Relaxed surfaces of Y19N23Hf2 (P4/mmm)

Miller indices refer to the conventional cell with roughly a = 3.4 Å, c = 55.0 Å. A slab's termination, or an adsorbate's site, needn't be the most stable one. Unless it was free, the lattice is the bulk crystal's, which may come from another functional.

A (001) slab (2 Hf, 23 N and 19 Y atoms), relaxed in r2SCAN with the first 36 atoms held:
44
Lattice="3.4191 0 0 0 3.4191 0 0 0 67.8621" pbc="T T F"
Hf 0 0 12.548
N 1.71 1.71 12.561
N 0 0 14.744
Y 1.71 1.71 14.928
N 1.71 1.71 17.31
Y 0 0 17.421
N 0 0 19.782
Y 1.71 1.71 19.869
Y 0 0 22.324
N 1.71 1.71 22.263
N 0 0 24.736
Y 1.71 1.71 24.778
Y 0 0 27.233
N 1.71 1.71 27.207
N 0 0 29.675
Y 1.71 1.71 29.688
Y 0 0 32.144
N 1.71 1.71 32.144
N 0 0 34.612
Y 1.71 1.71 34.599
Y 0 0 37.054
N 1.71 1.71 37.081
Y 1.71 1.71 39.509
N 0 0 39.551
Y 0 0 41.963
N 1.71 1.71 42.024
Y 1.71 1.71 44.418
N 0 0 44.505
Y 0 0 46.866
N 1.71 1.71 46.977
Y 1.71 1.71 49.359
N 0 0 49.543
Hf 0 0 51.739
N 1.71 1.71 51.727
N 0 0 53.913
Y 1.71 1.71 54.117
Y 0 0 7.822
N 1.71 1.71 7.848
Y 1.71 1.71 10.209
N 0 0 10.293
N 1.71 1.71 56.434
Y 0 0 56.587
N 0 0 59.119
N 0 0 60.225

A (110) slab (10 Hf, 115 N and 95 Y atoms), relaxed in r2SCAN:
220
Lattice="4.8354 0 0 0 55.0106 0 0 0 24.9708" pbc="T T F"
Y 2.418 0 7.636
Y 0 2.439 7.637
Y 2.418 4.877 7.637
Y 0 7.315 7.638
Y 2.418 9.75 7.637
Y 0 12.194 7.642
Y 0 42.816 7.642
Y 2.418 45.261 7.637
Y 0 47.695 7.638
Y 2.418 50.133 7.637
Y 0 52.572 7.637
N 0 0 7.676
N 2.418 2.452 7.676
N 0 4.905 7.674
N 2.418 7.362 7.672
N 0 9.82 7.668
N 2.418 12.3 7.666
Y 2.418 14.623 7.656
N 0 14.761 7.691
Y 0 17.156 7.717
Y 0 37.854 7.717
N 0 40.25 7.691
Y 2.418 40.387 7.656
N 2.418 42.71 7.666
N 0 45.19 7.668
N 2.418 47.649 7.672
N 0 50.106 7.674
N 2.418 52.558 7.676
N 2.418 17.369 7.754
N 2.418 21.644 7.803
Y 0 21.827 7.771
Y 2.418 24.312 7.839
N 2.418 26.942 7.834
N 2.418 28.069 7.834
Y 2.418 30.699 7.839
Y 0 33.183 7.771
N 2.418 33.367 7.803
N 2.418 37.642 7.754
N 0 24.083 7.866
N 0 30.928 7.866
N 0 19.473 8.009
N 0 35.538 8.009
Hf 2.418 19.495 8.051
Hf 2.418 35.516 8.051
Y 0 0 10.031
N 2.418 0 10.007
N 0 2.445 10.006
Y 2.418 2.442 10.031
Y 0 4.883 10.032
N 2.418 4.89 10.005
N 0 7.335 10.003
Y 2.418 7.323 10.032
Y 0 9.762 10.033
N 2.418 9.783 10
N 0 12.232 10.001
Y 2.418 12.19 10.036
Y 0 14.62 10.042
N 2.418 14.682 10.011
N 2.418 40.329 10.011
Y 0 40.391 10.042
N 0 42.778 10.001
Y 2.418 42.821 10.036
Y 0 45.249 10.033
N 2.418 45.228 10
N 0 47.675 10.003
Y 2.418 47.687 10.032
Y 0 50.127 10.032
N 2.418 50.12 10.005
N 0 52.566 10.006
Y 2.418 52.569 10.031
Y 2.418 17.034 10.115
N 0 17.213 10.082
N 2.418 19.471 10.145
N 0 21.674 10.129
N 2.418 24.228 10.067
Y 0 24.502 10.109
Y 0 30.508 10.109
N 2.418 30.783 10.067
N 0 33.336 10.129
N 2.418 35.539 10.145
N 0 37.797 10.082
Y 2.418 37.977 10.115
Hf 0 19.482 10.192
Y 2.418 21.931 10.171
N 0 26.939 10.201
N 0 28.072 10.201
Y 2.418 33.079 10.171
Hf 0 35.528 10.192
N 0 0 12.485
Y 2.418 0 12.485
Y 0 2.442 12.485
N 2.418 2.445 12.485
N 0 4.89 12.485
Y 2.418 4.884 12.485
Y 0 7.324 12.485
N 2.418 7.336 12.485
N 0 9.779 12.485
Y 2.418 9.759 12.485
Y 0 12.19 12.485
N 2.418 12.233 12.485
Y 2.418 14.587 12.485
N 0 14.671 12.485
Y 0 17.055 12.485
N 2.418 17.24 12.485
N 0 19.457 12.485
Hf 2.418 19.463 12.485
N 2.418 21.646 12.485
Y 0 21.921 12.485
N 0 24.214 12.485
Y 2.418 24.573 12.485
N 2.418 26.933 12.485
N 2.418 28.077 12.485
Y 2.418 30.438 12.485
N 0 30.797 12.485
Y 0 33.089 12.485
N 2.418 33.365 12.485
Hf 2.418 35.548 12.485
N 0 35.553 12.485
N 2.418 37.77 12.485
Y 0 37.956 12.485
N 0 40.34 12.485
Y 2.418 40.424 12.485
Y 0 42.821 12.485
N 2.418 42.778 12.485
N 0 45.231 12.485
Y 2.418 45.252 12.485
Y 0 47.686 12.485
N 2.418 47.675 12.485
N 0 50.121 12.485
Y 2.418 50.127 12.485
Y 0 52.569 12.485
N 2.418 52.565 12.485
Hf 0 19.482 14.778
N 2.418 19.471 14.826
N 0 21.674 14.841
Y 2.418 21.931 14.8
N 0 26.939 14.769
N 0 28.072 14.769
Y 2.418 33.079 14.8
N 0 33.336 14.841
Hf 0 35.528 14.778
N 2.418 35.539 14.826
Y 0 0 14.94
Y 2.418 2.442 14.939
Y 0 4.883 14.939
Y 2.418 7.323 14.938
Y 0 9.762 14.938
Y 2.418 12.19 14.935
Y 0 14.62 14.928
Y 2.418 17.034 14.855
N 0 17.213 14.889
N 2.418 24.228 14.904
Y 0 24.502 14.862
Y 0 30.508 14.862
N 2.418 30.783 14.904
N 0 37.797 14.889
Y 2.418 37.977 14.855
Y 0 40.391 14.928
Y 2.418 42.821 14.935
Y 0 45.249 14.938
Y 2.418 47.687 14.938
Y 0 50.127 14.939
Y 2.418 52.569 14.939
N 2.418 0 14.964
N 0 2.445 14.965
N 2.418 4.89 14.966
N 0 7.335 14.968
N 2.418 9.783 14.971
N 0 12.232 14.97
N 2.418 14.682 14.96
N 2.418 40.329 14.96
N 0 42.778 14.97
N 2.418 45.228 14.971
N 0 47.675 14.968
N 2.418 50.12 14.966
N 0 52.566 14.965
Hf 2.418 19.495 16.92
Hf 2.418 35.516 16.92
N 0 19.473 16.962
N 0 35.538 16.962
N 0 24.083 17.104
Y 2.418 24.312 17.131
N 2.418 26.942 17.136
N 2.418 28.069 17.136
Y 2.418 30.699 17.131
N 0 30.928 17.104
N 2.418 17.369 17.217
N 2.418 21.644 17.168
Y 0 21.827 17.199
Y 0 33.183 17.199
N 2.418 33.367 17.168
N 2.418 37.642 17.217
N 0 0 17.295
Y 2.418 0 17.334
Y 0 2.439 17.334
N 2.418 2.452 17.295
N 0 4.905 17.297
Y 2.418 4.877 17.334
Y 0 7.315 17.333
N 2.418 7.362 17.299
Y 2.418 9.75 17.334
N 0 9.82 17.303
Y 0 12.194 17.328
N 2.418 12.3 17.305
Y 2.418 14.623 17.315
N 0 14.761 17.279
Y 0 17.156 17.253
Y 0 37.854 17.253
N 0 40.25 17.279
Y 2.418 40.387 17.315
N 2.418 42.71 17.305
Y 0 42.816 17.328
N 0 45.19 17.303
Y 2.418 45.261 17.334
N 2.418 47.649 17.299
Y 0 47.695 17.333
N 0 50.106 17.297
Y 2.418 50.133 17.334
Y 0 52.572 17.334
N 2.418 52.558 17.295

A (111) slab (10 Hf, 115 N and 95 Y atoms), relaxed in r2SCAN with the first 80 atoms held:
220
Lattice="4.8354 0 0 2.4177 55.0637 0 0 0 27.2693" pbc="T T F"
N 2.418 4.72 11.515
Y 4.835 4.694 11.513
Y 2.418 7.146 11.621
N 4.835 7.188 11.623
Y 4.835 9.598 11.729
N 2.418 9.659 11.732
Y 2.418 12.05 11.837
N 4.835 12.137 11.841
Y 4.835 14.496 11.944
N 2.418 14.607 11.949
Y 2.418 16.987 12.054
N 4.835 17.171 12.062
N 2.418 19.352 12.158
Hf 4.835 19.364 12.158
N 4.835 21.536 12.254
Y 2.418 21.74 12.263
N 2.418 24.037 12.364
Y 4.835 24.258 12.373
N 4.835 26.704 12.481
N 4.835 27.829 12.53
Y 4.835 30.275 12.638
N 2.418 30.496 12.647
Y 2.418 32.793 12.748
N 4.835 32.997 12.757
N 2.418 35.181 12.853
Hf 4.835 35.168 12.853
N 4.835 37.362 12.949
Y 2.418 37.546 12.957
N 2.418 39.926 13.062
Y 4.835 40.037 13.067
N 4.835 42.396 13.17
Y 2.418 42.483 13.174
N 2.418 44.874 13.279
Y 4.835 44.935 13.282
N 4.835 47.345 13.388
Y 2.418 47.387 13.39
N 2.418 49.813 13.496
Y 4.835 49.839 13.498
Y 2.418 52.292 13.605
N 4.835 52.279 13.605
N 2.418 54.745 13.713
Y 4.835 54.745 13.713
N 2.418 2.147 13.821
Y 4.835 2.135 13.821
Y 2.418 4.588 13.929
N 4.835 4.614 13.93
Y 4.835 7.04 14.037
N 2.418 7.082 14.038
Y 2.418 9.492 14.144
N 4.835 9.553 14.147
Y 4.835 11.944 14.252
N 2.418 12.031 14.256
Y 2.418 14.39 14.36
N 4.835 14.501 14.364
Y 4.835 16.881 14.469
N 2.418 17.064 14.477
N 4.835 19.246 14.573
Hf 2.418 19.258 14.574
N 2.418 21.43 14.669
Y 4.835 21.634 14.678
N 4.835 23.931 14.779
Y 2.418 24.152 14.789
N 2.418 26.598 14.896
N 2.418 27.723 14.946
Y 2.418 30.169 15.053
N 4.835 30.39 15.063
Y 4.835 32.687 15.164
N 2.418 32.891 15.173
Hf 2.418 35.062 15.268
N 4.835 35.075 15.269
N 2.418 37.256 15.365
Y 4.835 37.44 15.373
N 4.835 39.82 15.477
Y 2.418 39.931 15.482
N 2.418 42.289 15.586
Y 4.835 42.377 15.59
Y 2.418 44.829 15.697
N 4.835 44.768 15.695
N 2.418 47.238 15.803
Y 4.835 47.281 15.805
N 4.835 27.006 7.845
N 4.835 28.113 7.901
Y 4.835 30.69 7.973
N 2.418 30.849 8.013
Y 2.418 33.096 8.024
N 4.835 33.253 8.062
N 4.835 37.524 8.222
Y 2.418 37.741 8.194
Y 4.835 40.27 8.25
N 2.418 40.131 8.278
Y 2.418 42.702 8.346
N 2.418 35.418 8.373
Hf 4.835 35.395 8.418
N 4.835 42.595 8.365
Y 4.835 45.156 8.447
N 2.418 45.085 8.473
Y 2.418 47.603 8.554
N 4.835 47.558 8.584
N 2.418 50.032 8.697
Y 4.835 50.054 8.663
Y 2.418 52.506 8.772
N 4.835 52.501 8.808
N 2.418 54.971 8.92
Y 4.835 54.961 8.883
N 2.418 2.382 9.038
Y 4.835 2.354 9
Y 2.418 4.806 9.124
N 4.835 4.847 9.162
Y 4.835 7.256 9.238
N 2.418 7.31 9.273
Y 2.418 9.707 9.348
N 4.835 9.778 9.379
Y 4.835 12.163 9.458
N 2.418 12.262 9.484
Y 2.418 14.595 9.573
N 4.835 14.718 9.598
Y 4.835 17.107 9.671
N 2.418 17.313 9.707
N 2.418 21.582 9.898
Y 4.835 21.791 9.866
Hf 2.418 19.444 10.044
N 4.835 19.419 10.006
N 4.835 24.003 10.119
Y 2.418 24.272 10.099
N 2.418 26.729 10.169
N 2.418 27.863 10.219
Y 2.418 30.321 10.249
N 4.835 30.591 10.206
Y 4.835 32.876 10.423
N 2.418 33.112 10.393
N 4.835 35.304 10.519
Hf 2.418 35.292 10.551
N 2.418 37.559 10.554
Y 4.835 37.733 10.599
N 4.835 40.091 10.591
Y 2.418 40.151 10.635
N 2.418 42.551 10.693
Y 4.835 42.592 10.735
Y 2.418 45.036 10.835
N 4.835 45.015 10.797
N 2.418 47.478 10.907
Y 4.835 47.487 10.94
Y 2.418 49.941 11.049
N 4.835 49.937 11.023
N 2.418 52.398 11.133
Y 4.835 52.397 11.158
N 4.835 54.858 11.244
Y 2.418 54.852 11.268
Y 2.418 2.242 11.385
N 4.835 2.254 11.358
Y 2.418 49.73 15.933
N 4.835 49.711 15.961
N 2.418 52.172 16.075
Y 4.835 52.183 16.05
Y 2.418 54.638 16.161
N 4.835 54.633 16.185
Y 2.418 2.03 16.271
N 4.835 2.03 16.295
N 2.418 4.49 16.411
Y 4.835 4.486 16.38
Y 2.418 6.939 16.487
N 4.835 6.949 16.52
N 2.418 9.411 16.629
Y 4.835 9.392 16.592
Y 2.418 11.837 16.691
N 4.835 11.875 16.734
N 2.418 14.334 16.837
Y 4.835 14.279 16.791
Y 2.418 16.695 16.824
N 4.835 16.867 16.875
N 2.418 19.121 16.909
Hf 4.835 19.128 16.873
N 4.835 21.322 17.038
Y 2.418 21.537 16.988
N 4.835 26.567 17.091
N 4.835 27.7 17.117
Y 4.835 24.081 17.184
N 2.418 23.816 17.257
Y 4.835 30.165 17.309
N 2.418 30.42 17.318
N 2.418 35.006 17.423
Hf 4.835 34.983 17.381
N 4.835 32.839 17.526
Y 2.418 32.637 17.56
N 4.835 37.111 17.719
Y 2.418 37.319 17.755
N 2.418 39.706 17.828
Y 4.835 39.832 17.853
N 4.835 42.161 17.942
Y 2.418 42.264 17.968
N 2.418 44.645 18.047
Y 4.835 44.72 18.079
N 4.835 47.108 18.157
Y 2.418 47.167 18.193
N 2.418 49.576 18.28
Y 4.835 49.62 18.318
Y 2.418 52.076 18.435
N 4.835 52.051 18.398
N 2.418 54.521 18.509
Y 4.835 54.531 18.547
N 2.418 1.927 18.62
Y 4.835 1.921 18.657
N 4.835 4.397 18.733
Y 2.418 4.373 18.766
N 2.418 6.871 18.843
Y 4.835 6.825 18.874
Y 2.418 9.271 18.979
N 4.835 9.343 18.953
Hf 2.418 19.022 19.008
Y 4.835 11.724 19.08
N 2.418 11.832 19.062
N 4.835 19.012 19.062
Y 2.418 14.154 19.175
N 4.835 14.298 19.151
Y 4.835 16.683 19.231
N 2.418 16.912 19.207
N 2.418 21.205 19.371
Y 4.835 21.313 19.396
N 4.835 23.579 19.439
Y 2.418 23.628 19.478

A (111) slab (10 Hf, 115 N and 95 Y atoms), relaxed in r2SCAN:
220
Lattice="4.8354 0 0 2.4177 55.0637 0 0 0 27.3273" pbc="T T F"
Y 4.835 30.877 7.82
N 2.418 30.998 7.844
Y 2.418 33.289 7.871
N 4.835 33.462 7.865
N 4.835 37.749 8.013
Y 2.418 37.964 7.986
N 2.418 40.353 8.085
Y 4.835 40.484 8.057
N 2.418 35.64 8.15
Hf 4.835 35.619 8.199
N 4.835 42.795 8.194
Y 2.418 42.895 8.174
N 2.418 45.256 8.328
Y 4.835 45.322 8.3
Y 2.418 47.739 8.43
N 4.835 47.695 8.463
N 2.418 50.134 8.595
Y 4.835 50.159 8.558
Y 2.418 52.581 8.686
N 4.835 52.568 8.725
Y 4.835 55.003 8.813
Y 4.835 2.363 8.942
N 2.418 55.002 8.854
N 2.418 2.373 8.982
Y 2.418 4.786 9.07
N 4.835 4.809 9.109
Y 4.835 7.209 9.199
N 2.418 7.25 9.236
Y 2.418 9.629 9.327
N 4.835 9.693 9.362
Y 4.835 12.059 9.463
N 2.418 12.158 9.493
Y 2.418 14.475 9.608
N 4.835 14.603 9.651
Y 4.835 16.989 9.812
N 4.835 29.585 9.839
N 2.418 17.196 9.858
Y 2.418 30.216 9.994
Y 4.835 21.623 10.143
N 4.835 30.986 10.096
N 4.835 19.278 10.236
N 2.418 21.463 10.152
N 2.418 26.587 10.216
N 2.418 27.703 10.198
Y 4.835 33.123 10.221
N 2.418 33.429 10.185
Hf 2.418 19.297 10.281
Y 2.418 24.034 10.311
N 4.835 35.559 10.295
N 2.418 37.812 10.348
N 4.835 23.866 10.351
Hf 2.418 35.535 10.353
Y 4.835 37.968 10.393
N 4.835 40.307 10.41
Y 2.418 40.362 10.445
N 2.418 42.736 10.533
Y 4.835 42.775 10.571
Y 2.418 45.184 10.697
N 4.835 45.165 10.663
N 2.418 47.594 10.796
Y 4.835 47.605 10.826
N 4.835 50.022 10.927
Y 2.418 50.027 10.954
N 2.418 52.45 11.056
Y 4.835 52.451 11.081
Y 2.418 54.876 11.209
N 4.835 54.878 11.185
Y 2.418 2.238 11.337
N 4.835 2.242 11.312
N 2.418 4.671 11.44
Y 4.835 4.663 11.466
Y 2.418 7.087 11.594
N 4.835 7.1 11.566
N 2.418 9.531 11.692
Y 4.835 9.509 11.724
N 4.835 11.964 11.823
Y 2.418 11.921 11.856
Y 4.835 14.336 11.992
N 2.418 14.396 11.964
Y 2.418 16.728 12.199
N 4.835 16.906 12.175
Y 4.835 30.196 12.345
N 2.418 19.154 12.365
Hf 4.835 19.169 12.427
N 2.418 30.597 12.368
N 4.835 21.348 12.488
N 2.418 23.91 12.549
Y 2.418 32.907 12.469
N 4.835 33.27 12.534
Y 2.418 21.618 12.55
Y 4.835 24.232 12.604
N 2.418 35.423 12.636
Hf 4.835 35.419 12.637
N 4.835 26.662 12.802
N 4.835 27.796 12.772
N 4.835 37.639 12.753
Y 2.418 37.817 12.763
N 2.418 40.181 12.889
Y 4.835 40.262 12.894
Y 2.418 42.641 13.022
N 4.835 42.599 13.019
N 2.418 45.035 13.149
Y 4.835 45.055 13.151
Y 2.418 47.472 13.28
N 4.835 47.461 13.279
N 2.418 49.89 13.407
Y 4.835 49.895 13.408
Y 2.418 52.32 13.536
N 4.835 52.317 13.536
N 2.418 54.745 13.664
Y 4.835 54.745 13.664
N 2.418 2.11 13.792
Y 4.835 2.107 13.791
Y 2.418 4.532 13.919
N 4.835 4.537 13.92
N 2.418 6.966 14.049
Y 4.835 6.955 14.048
Y 2.418 9.372 14.176
N 4.835 9.392 14.178
N 2.418 11.828 14.308
Y 4.835 11.785 14.306
Y 2.418 14.165 14.433
N 4.835 14.246 14.439
N 2.418 27.765 14.525
Y 4.835 16.61 14.565
N 2.418 16.788 14.574
N 2.418 26.631 14.555
Hf 2.418 19.008 14.69
N 4.835 19.003 14.691
Y 2.418 30.195 14.723
N 2.418 21.157 14.794
N 4.835 30.517 14.778
Y 4.835 32.808 14.777
N 2.418 33.079 14.839
Y 4.835 21.52 14.858
Hf 2.418 35.257 14.9
N 4.835 23.83 14.959
Y 2.418 24.231 14.982
N 4.835 35.273 14.962
Y 4.835 37.699 15.128
N 2.418 37.521 15.152
Y 2.418 40.091 15.335
N 4.835 40.03 15.363
N 2.418 42.463 15.504
Y 4.835 42.505 15.472
Y 2.418 44.917 15.604
N 4.835 44.896 15.635
Y 4.835 47.34 15.733
N 2.418 47.327 15.762
Y 2.418 49.764 15.862
N 4.835 49.756 15.888
N 2.418 52.184 16.015
Y 4.835 52.189 15.99
Y 2.418 54.614 16.118
N 4.835 54.613 16.143
Y 2.418 1.976 16.246
N 4.835 1.977 16.271
N 2.418 4.405 16.401
Y 4.835 4.4 16.374
Y 2.418 6.822 16.501
N 4.835 6.832 16.532
Y 4.835 9.242 16.63
N 2.418 9.261 16.665
Y 2.418 11.652 16.757
N 4.835 11.691 16.795
N 2.418 14.119 16.917
Y 4.835 14.065 16.882
Y 2.418 16.459 16.935
N 4.835 16.614 16.98
N 2.418 18.867 17.032
Hf 4.835 18.892 16.974
Y 4.835 30.393 17.017
N 2.418 30.561 16.977
Hf 4.835 35.13 17.046
N 4.835 20.997 17.143
Y 2.418 21.304 17.106
N 4.835 26.724 17.13
N 4.835 27.839 17.112
N 2.418 35.148 17.092
N 2.418 23.441 17.231
Y 2.418 32.803 17.185
N 4.835 32.964 17.175
Y 4.835 24.211 17.334
N 2.418 24.842 17.489
N 4.835 37.231 17.469
Y 2.418 37.437 17.515
N 2.418 39.824 17.676
Y 4.835 39.952 17.72
N 4.835 42.268 17.835
Y 2.418 42.367 17.864
N 2.418 44.733 17.965
Y 4.835 44.797 18
Y 2.418 47.218 18.128
N 4.835 47.176 18.091
N 2.418 49.617 18.218
Y 4.835 49.641 18.258
N 4.835 52.053 18.345
Y 2.418 52.064 18.386
N 2.418 54.488 18.473
Y 4.835 54.487 18.514
Y 4.835 1.846 18.642
N 2.418 1.859 18.602
N 4.835 4.293 18.732
Y 2.418 4.268 18.769
N 2.418 6.732 18.864
Y 4.835 6.688 18.897
Y 2.418 9.105 19.027
N 4.835 9.171 18.999
N 2.418 11.632 19.134
Hf 2.418 18.808 19.128
Y 4.835 11.532 19.153
N 4.835 14.074 19.243
N 4.835 18.786 19.177
Y 2.418 13.943 19.27
Y 4.835 16.462 19.342
N 2.418 16.678 19.314
N 2.418 20.965 19.462
Y 4.835 21.138 19.457
N 4.835 23.429 19.484
Y 2.418 23.55 19.507

A (111) slab (10 Hf, 115 N and 95 Y atoms), relaxed in r2SCAN with the first 80 atoms held:
220
Lattice="4.8354 0 0 2.4177 55.0637 0 0 0 27.2722" pbc="T T F"
Y 4.835 16.881 11.473
N 2.418 17.064 11.481
N 4.835 19.246 11.576
Hf 2.418 19.258 11.577
N 2.418 21.43 11.672
Y 4.835 21.634 11.681
N 4.835 23.931 11.782
Y 2.418 24.152 11.792
N 2.418 26.598 11.9
N 2.418 27.723 11.949
Y 2.418 30.169 12.057
N 4.835 30.39 12.066
Y 4.835 32.687 12.167
N 2.418 32.891 12.176
Hf 2.418 35.062 12.272
N 4.835 35.075 12.272
N 2.418 37.256 12.368
Y 4.835 37.44 12.376
N 4.835 39.82 12.481
Y 2.418 39.931 12.486
N 2.418 42.289 12.589
Y 4.835 42.377 12.593
Y 2.418 44.829 12.701
N 4.835 44.768 12.698
N 2.418 47.238 12.807
Y 4.835 47.281 12.809
Y 2.418 49.733 12.916
N 4.835 49.707 12.915
N 2.418 52.173 13.024
Y 4.835 52.186 13.024
Y 2.418 54.639 13.132
N 4.835 54.639 13.132
Y 2.418 2.029 13.24
N 4.835 2.041 13.24
N 2.418 4.508 13.349
Y 4.835 4.481 13.348
Y 2.418 6.934 13.455
N 4.835 6.976 13.457
N 2.418 9.446 13.566
Y 4.835 9.386 13.563
Y 2.418 11.838 13.671
N 4.835 11.925 13.675
Y 4.835 14.284 13.778
N 2.418 14.394 13.783
Y 2.418 16.775 13.888
N 4.835 16.958 13.896
N 2.418 19.139 13.992
Hf 4.835 19.152 13.992
N 4.835 21.323 14.088
Y 2.418 21.528 14.097
N 2.418 23.825 14.198
Y 4.835 24.045 14.207
N 4.835 26.491 14.315
N 4.835 27.617 14.364
Y 4.835 30.063 14.472
N 2.418 30.284 14.482
Y 2.418 32.581 14.583
N 4.835 32.785 14.592
N 2.418 34.969 14.688
Hf 4.835 34.956 14.687
N 4.835 37.15 14.783
Y 2.418 37.334 14.791
N 2.418 39.714 14.896
Y 4.835 39.825 14.901
N 4.835 42.183 15.005
Y 2.418 42.27 15.008
N 2.418 44.662 15.114
Y 4.835 44.723 15.116
N 4.835 47.132 15.222
Y 2.418 47.174 15.224
N 2.418 49.601 15.331
Y 4.835 49.627 15.332
Y 2.418 52.08 15.44
N 4.835 52.067 15.439
N 2.418 54.533 15.547
Y 4.835 54.533 15.547
N 2.418 1.935 15.656
Y 4.835 1.922 15.655
Y 2.418 4.375 15.763
N 4.835 4.402 15.764
Y 2.418 40.414 7.566
N 4.835 40.418 7.652
N 2.418 42.623 7.801
Y 4.835 42.693 7.772
Y 2.418 45.112 7.876
N 4.835 45.101 7.913
N 2.418 47.502 8.02
Y 4.835 47.528 7.978
Y 2.418 49.97 8.08
N 4.835 49.96 8.12
N 2.418 52.41 8.226
Y 4.835 52.413 8.185
Y 2.418 54.862 8.292
N 4.835 54.871 8.332
Y 2.418 2.248 8.4
N 4.835 2.27 8.439
N 2.418 4.737 8.548
Y 4.835 4.7 8.51
Y 2.418 7.152 8.622
N 4.835 7.208 8.659
Y 4.835 9.601 8.734
N 2.418 9.679 8.769
Y 2.418 12.055 8.849
N 4.835 12.165 8.877
Y 4.835 14.49 8.966
N 2.418 14.635 9.003
Y 2.418 17.01 9.082
N 4.835 17.225 9.123
N 4.835 21.492 9.321
Y 2.418 21.695 9.288
N 2.418 19.325 9.424
Hf 4.835 19.344 9.464
N 2.418 23.921 9.533
Y 4.835 24.184 9.537
N 4.835 26.69 9.642
N 4.835 27.823 9.691
Y 4.835 30.331 9.808
N 2.418 30.587 9.827
Y 2.418 32.823 9.776
N 4.835 33.013 9.826
N 2.418 39.884 9.867
Y 4.835 39.978 9.879
N 4.835 37.265 10.029
Y 2.418 37.465 9.999
N 2.418 35.17 10.121
N 4.835 42.462 10.139
Hf 4.835 35.147 10.161
Y 2.418 42.516 10.169
N 2.418 44.915 10.23
Y 4.835 44.959 10.265
N 4.835 47.391 10.345
Y 2.418 47.412 10.369
N 2.418 49.843 10.443
Y 4.835 49.855 10.469
N 4.835 52.302 10.549
Y 2.418 52.305 10.574
N 2.418 54.758 10.654
Y 4.835 54.755 10.68
Y 4.835 2.144 10.787
N 2.418 2.152 10.761
Y 2.418 4.598 10.897
N 4.835 4.611 10.868
N 2.418 7.072 10.983
Y 4.835 7.052 11.009
Y 2.418 9.507 11.121
N 4.835 9.537 11.092
N 2.418 12.009 11.203
Y 4.835 11.957 11.236
Y 2.418 14.408 11.349
N 4.835 14.484 11.31
N 2.418 6.847 15.921
Y 4.835 6.835 15.887
Y 2.418 9.287 16.003
N 4.835 9.308 16.037
Y 4.835 11.73 16.105
N 2.418 11.769 16.143
Y 2.418 14.17 16.207
N 4.835 14.229 16.246
Y 4.835 16.587 16.247
N 2.418 16.761 16.291
Hf 2.418 19.03 16.299
N 4.835 19.014 16.329
Y 4.835 21.443 16.439
N 2.418 21.212 16.457
N 4.835 23.716 16.621
Y 2.418 23.944 16.597
N 2.418 26.347 16.73
N 2.418 27.476 16.773
Y 2.418 29.872 16.827
N 4.835 30.123 16.875
Y 4.835 32.4 16.895
N 2.418 32.666 16.949
Hf 2.418 34.819 16.957
N 4.835 34.848 16.989
N 4.835 39.713 17.235
Y 2.418 39.813 17.248
N 2.418 37.145 17.302
Y 4.835 37.363 17.27
N 2.418 42.118 17.361
Y 4.835 42.186 17.384
Y 2.418 44.628 17.498
N 4.835 44.582 17.466
N 2.418 47.036 17.571
Y 4.835 47.069 17.606
Y 2.418 49.521 17.716
N 4.835 49.5 17.679
N 2.418 51.961 17.786
Y 4.835 51.974 17.824
Y 2.418 54.429 17.932
N 4.835 54.424 17.895
Y 2.418 1.82 18.041
N 4.835 1.824 18.003
N 2.418 4.281 18.119
Y 4.835 4.269 18.15
N 4.835 6.753 18.245
Y 2.418 6.715 18.271
N 2.418 9.229 18.363
Y 4.835 9.163 18.388
Hf 4.835 18.925 18.432
Y 2.418 11.618 18.493
N 4.835 11.72 18.475
N 2.418 18.9 18.471
Y 4.835 14.05 18.591
N 2.418 14.183 18.563
N 4.835 16.785 18.624
Y 2.418 16.578 18.651
N 4.835 21.045 18.79
Y 2.418 21.234 18.839
N 2.418 23.476 18.833
Y 4.835 23.721 18.863
N 4.835 26.242 18.973
N 4.835 27.373 19.017
Y 4.835 29.897 19.108
N 2.418 30.132 19.095
Hf 4.835 34.654 19.085
N 2.418 34.71 19.165
Y 2.418 32.342 19.311
N 4.835 32.502 19.279
N 4.835 36.657 19.548
Y 2.418 36.82 19.578
